Relaxed structures from a DFT study of gaseous HfCl(NH2); name: amidochlorohafnium

They can include metastable forms and fragments. An ion may have rearranged or come apart. Learned potentials proposed many of the starting structures.

The neutral form of HfCl(NH2) (1 Cl, 2 H, 1 Hf and 1 N atoms, singlet), relaxed in ωB97X-D3(BJ):
5
pbc="F F F"
Hf 0.787 -0.478 -0.61
Cl 0.449 -1.765 -2.534
N -0.265 0.533 0.75
H -1.244 0.721 0.908
H 0.273 0.989 1.486

The cation of HfCl(NH2) (1 Cl, 2 H, 1 Hf and 1 N atoms, charge +1, doublet), relaxed in ωB97X-D3(BJ):
5
pbc="F F F"
Hf 1.23 -0.358 -0.379
Cl 0.331 -1.456 -2.126
N -0.222 0.445 0.631
H -1.206 0.381 0.387
H -0.133 0.988 1.487

The anion of HfCl(NH2) (1 Cl, 2 H, 1 Hf and 1 N atoms, charge -1, doublet), relaxed in ωB97X-D3(BJ):
5
pbc="F F F"
Hf 0.55 -0.57 -0.659
Cl 0.686 -1.848 -2.747
N -0.308 0.588 0.825
H -1.229 0.969 0.986
H 0.3 0.861 1.595
